Relaxed surfaces of YIrGe2 (Immm)

Miller indices refer to the conventional cell with roughly a = 4.3 Å, b = 8.8 Å, c = 16.1 Å. A slab's termination, or an adsorbate's site, needn't be the most stable one. Unless it was free, the lattice is the bulk crystal's, which may come from another functional.

A (103) slab with O added as an adsorbate (24 Ge, 12 Ir, 1 O and 12 Y atoms), relaxed in r2SCAN with the first 25 atoms held:
49
Lattice="8.8365 0 0 -4.4182 10.2748 0 0 0 24.6259" pbc="T T F"
Ge 3.106 2.689 6.464
Ge 5.731 2.689 6.464
Y 0 2.662 6.618
Ge 4.418 9.873 6.926
Ge 0 9.979 7.026
Ir 2.196 0.569 7.439
Ir 6.64 0.569 7.439
Ir 2.195 4.469 7.947
Ir 6.641 4.469 7.947
Y -2.298 7.658 7.969
Y 2.298 7.658 7.969
Ge 0 5.456 8.134
Ge 4.418 5.366 8.151
Ge 1.364 2.449 9.07
Ge 7.473 2.449 9.07
Y 4.418 2.411 9.151
Ge -1.4 10.164 9.687
Ge 1.4 10.164 9.687
Y 4.418 10.176 9.874
Ge 0 7.104 10.136
Ge 4.418 7.099 10.1
Ir -2.194 8.116 10.853
Ir 2.194 8.116 10.853
Y 2.221 4.958 11.063
Y 6.616 4.958 11.063
Ir 2.188 1.781 11.285
Ir 6.648 1.781 11.285
Ge 0 2.872 11.739
Ge 4.418 2.786 12.041
Y 0 10.027 12.273
Ge -3.022 9.985 12.45
Ge 3.022 9.985 12.45
Y 4.418 7.443 12.982
Ge -1.362 7.49 13.057
Ge 1.362 7.49 13.057
Ge 0 4.617 13.661
Ge 4.418 4.463 13.995
Ir -2.203 5.42 14.126
Ir 2.203 5.42 14.126
Y 2.026 2.227 14.229
Y 6.811 2.227 14.229
Ir -2.199 9.319 14.711
Ir 2.199 9.319 14.711
O 0 1.757 14.898
Ge 4.418 10.122 15.236
Ge 0 10.097 15.265
Y 0 7.086 15.518
Ge 3.087 7.172 15.663
Ge 5.749 7.172 15.663

A (103) slab with O added as an adsorbate (24 Ge, 12 Ir, 1 O and 12 Y atoms), relaxed in r2SCAN with the first 25 atoms held:
49
Lattice="8.8365 0 0 -4.4182 10.2748 0 0 0 24.6259" pbc="T T F"
Ge 3.106 2.689 6.464
Ge 5.731 2.689 6.464
Y 0 2.662 6.618
Ge 4.418 9.873 6.926
Ge 0 9.979 7.026
Ir 2.196 0.569 7.439
Ir 6.64 0.569 7.439
Ir 2.195 4.469 7.947
Ir 6.641 4.469 7.947
Y -2.298 7.658 7.969
Y 2.298 7.658 7.969
Ge 0 5.456 8.134
Ge 4.418 5.366 8.151
Ge 1.364 2.449 9.07
Ge 7.473 2.449 9.07
Y 4.418 2.411 9.151
Ge -1.4 10.164 9.687
Ge 1.4 10.164 9.687
Y 4.418 10.176 9.874
Ge 0 7.104 10.136
Ge 4.418 7.099 10.1
Ir -2.194 8.116 10.853
Ir 2.194 8.116 10.853
Y 2.221 4.958 11.063
Y 6.616 4.958 11.063
Ir 2.184 1.781 11.279
Ir 6.653 1.781 11.279
Ge 0 2.783 11.707
Ge 4.418 2.787 12.021
Y 0 10.026 12.269
Ge -3.028 9.998 12.455
Ge 3.028 9.998 12.455
Y 4.418 7.453 12.986
Ge -1.358 7.492 13.066
Ge 1.357 7.492 13.065
Ge 4.419 4.484 13.939
Ge 0 4.555 13.952
Ir -2.207 5.445 14.128
Ir 2.208 5.445 14.129
Y 2.138 2.292 14.195
Y 6.7 2.293 14.195
O 0.001 2.557 14.389
Ir -2.179 9.36 14.703
Ir 2.177 9.359 14.702
Ge 4.417 9.824 15.304
Ge -0.001 10.245 15.252
Y 0 7.229 15.537
Ge 3.097 7.165 15.688
Ge 5.74 7.165 15.688

A (103) slab (24 Ge, 12 Ir and 12 Y atoms), relaxed in r2SCAN with the first 25 atoms held:
48
Lattice="8.8365 0 0 -4.4182 10.2748 0 0 0 24.6259" pbc="T T F"
Ge 3.106 2.689 6.464
Ge 5.731 2.689 6.464
Y 0 2.662 6.618
Ge 4.418 9.873 6.926
Ge 0 9.979 7.026
Ir 2.196 0.569 7.439
Ir 6.64 0.569 7.439
Ir 2.195 4.469 7.947
Ir 6.641 4.469 7.947
Y -2.298 7.658 7.969
Y 2.298 7.658 7.969
Ge 0 5.456 8.134
Ge 4.418 5.366 8.151
Ge 1.364 2.449 9.07
Ge 7.473 2.449 9.07
Y 4.418 2.411 9.151
Ge -1.4 10.164 9.687
Ge 1.4 10.164 9.687
Y 4.418 10.176 9.874
Ge 0 7.104 10.136
Ge 4.418 7.099 10.1
Ir -2.194 8.116 10.853
Ir 2.194 8.116 10.853
Y 2.221 4.958 11.063
Y 6.616 4.958 11.063
Ir 2.194 1.803 11.274
Ir 6.643 1.803 11.274
Ge 0 2.822 11.984
Ge 4.418 2.821 12.025
Y 0 10.019 12.252
Ge -3.018 10.027 12.438
Ge 3.018 10.027 12.438
Y 4.418 7.505 12.974
Ge -1.363 7.472 13.058
Ge 1.363 7.472 13.058
Ge 0 4.468 13.99
Ge 4.418 4.551 13.975
Y 2.29 2.266 14.153
Y 6.547 2.266 14.153
Ir -2.196 5.451 14.179
Ir 2.196 5.451 14.179
Ir -2.197 9.354 14.687
Ir 2.197 9.354 14.687
Ge 4.418 10.229 15.099
Ge 4.418 0.044 15.199
Y 0 7.255 15.507
Ge -3.107 7.236 15.658
Ge 3.107 7.236 15.658
